Relaxed surfaces of Ag2HgGeSeS3 (Cm)

Miller indices refer to the conventional cell with roughly a = 8.3 Å, b = 8.2 Å, c = 7.1 Å, beta = 124.9°. A slab's termination, or an adsorbate's site, needn't be the most stable one. Unless it was free, the lattice is the bulk crystal's, which may come from another functional.

A (010) slab with CO added as an adsorbate (6 Ag, 1 C, 3 Ge, 3 Hg, 1 O, 9 S and 3 Se atoms), relaxed in r2SCAN with the first 14 atoms held:
26
Lattice="7.1216 0 0 -2.5598 6.7235 0 0 0 25.9671" pbc="T T F"
S 2.52 0.839 5.81
Ag 0.323 0.616 6.569
Se 1.235 4.393 7.341
Ge 3.453 0.081 7.593
S 5.494 1.002 7.823
Hg -0.939 3.655 8.319
S 2.337 0.622 9.513
Ag 4.465 6.592 9.478
Ag 1.933 3.148 9.604
S 4.441 4.057 9.999
Se 5.957 0.968 11.734
Ge 5.69 3.325 11.734
S 0.702 4.026 11.734
Hg 0.923 6.714 11.734
S 4.501 4.043 13.512
S 2.262 0.656 13.85
Ag 1.984 3.208 13.832
Ag 4.365 6.608 14.033
Hg -0.967 3.23 15.264
Ge 3.299 0.068 15.764
S 5.467 0.827 15.898
Se 1.144 4.412 16.067
Ag 4.731 6.175 17.067
S 2.106 0.918 17.345
C 4.24 4.41 18.025
O 4.044 3.615 18.801

A (010) slab (6 Ag, 3 Ge, 3 Hg, 9 S and 3 Se atoms), relaxed in r2SCAN with the first 14 atoms held:
24
Lattice="7.1216 0 0 -2.5598 6.7235 0 0 0 25.9671" pbc="T T F"
S 2.52 0.839 5.81
Ag 0.323 0.616 6.569
Se 1.235 4.393 7.341
Ge 3.453 0.081 7.593
S 5.494 1.002 7.823
Hg -0.939 3.655 8.319
S 2.337 0.622 9.513
Ag 4.465 6.592 9.478
Ag 1.933 3.148 9.604
S 4.441 4.057 9.999
Se 5.957 0.968 11.734
Ge 5.69 3.325 11.734
S 0.702 4.026 11.734
Hg 0.923 6.714 11.734
S 4.433 4.048 13.466
Ag 1.917 3.146 13.868
S 2.336 0.619 13.956
Ag 4.465 6.581 13.986
Hg -0.948 3.66 15.147
S 5.493 0.999 15.637
Ge 3.453 0.083 15.875
Se 1.225 4.392 16.131
Ag 0.319 0.613 16.897
S 2.517 0.84 17.657
